Relaxed structures: ZrP2O6F2

In ZrP2O6F2, every P atom was replaced by N, As or Sb. Each began in the structure of ZrP2O6F2, and the atoms and the lattice relaxed within its symmetry.

ZrP2O6F2 (P-3m1), relaxed in vdW-DF-cx (SIESTA):
{"group": "P-3m1", "cell": {"a": 5.506, "c": 5.443}, "sites": [["F", "2d", "1/3", "2/3", 0.5818], ["O", "6i", 0.1778, 0.3555, 0.217], ["P", "2d", "1/3", "2/3", 0.2889], ["Zr", "1a", 0, 0, 0]]}

ZrN2O6F2 (P-3m1), unstable to distortion according to a learned potential, relaxed in rVV10 (our DFT code):
{"group": "P-3m1", "cell": {"a": 5.156, "c": 5.696}, "sites": [["F", "2d", "1/3", "2/3", 0.5449], ["N", "2d", "1/3", "2/3", 0.2599], ["O", "6i", 0.1902, 0.3803, 0.2093], ["Zr", "1a", 0, 0, 0]]}

ZrAs2O6F2 (P-3m1), relaxed in r2SCAN+D3(BJ) (our DFT code):
{"group": "P-3m1", "cell": {"a": 5.688, "c": 5.81}, "sites": [["As", "2d", "1/3", "2/3", 0.2757], ["F", "2d", "1/3", "2/3", 0.5685], ["O", "6i", 0.1709, 0.3419, 0.206], ["Zr", "1a", 0, 0, 0]]}

ZrSb2O6F2 (P-3m1), unstable to distortion according to a learned potential, relaxed in rVV10 (our DFT code):
{"group": "P-3m1", "cell": {"a": 6.171, "c": 5.027}, "sites": [["F", "2d", "1/3", "2/3", 0.6859], ["O", "6i", 0.1607, 0.3215, 0.2377], ["Sb", "2d", "1/3", "2/3", 0.2991], ["Zr", "1a", 0, 0, 0]]}

ZrSb2O6F2 (P-3m1), unstable to distortion according to a learned potential, relaxed in vdW-DF-cx (SIESTA):
{"group": "P-3m1", "cell": {"a": 6.159, "c": 5.018}, "sites": [["F", "2d", "1/3", "2/3", 0.6869], ["O", "6i", 0.1588, 0.3175, 0.2397], ["Sb", "2d", "1/3", "2/3", 0.2952], ["Zr", "1a", 0, 0, 0]]}

ZrAs2O6F2 (P-3m1), held on the lattice of ZrP2O6F2, relaxed in r2SCAN+D3(BJ) (our DFT code):
{"group": "P-3m1", "cell": {"a": 5.46, "c": 5.808}, "sites": [["As", "2d", "1/3", "2/3", 0.2955], ["F", "2d", "1/3", "2/3", 0.5878], ["O", "6i", 0.1668, 0.3335, 0.2211], ["Zr", "1a", 0, 0, 0]]}

ZrAs2O6F2 (P-3m1), held on the lattice of ZrP2O6F2, relaxed in rVV10 (our DFT code):
{"group": "P-3m1", "cell": {"a": 5.516, "c": 5.799}, "sites": [["As", "2d", "1/3", "2/3", 0.2995], ["F", "2d", "1/3", "2/3", 0.5995], ["O", "6i", 0.1654, 0.3309, 0.2252], ["Zr", "1a", 0, 0, 0]]}
